Relaxed crystal structures

Mn3B2 (P4/mbm), relaxed in r2SCAN:
{"group": "P4/mbm", "cell": {"a": 5.468, "c": 2.959}, "sites": [["Mn", "2a", 0, 0, 0], ["Mn", "4h", 0.1726, 0.6726, 0.5], ["B", "4g", 0.3824, 0.8824, 0]]}
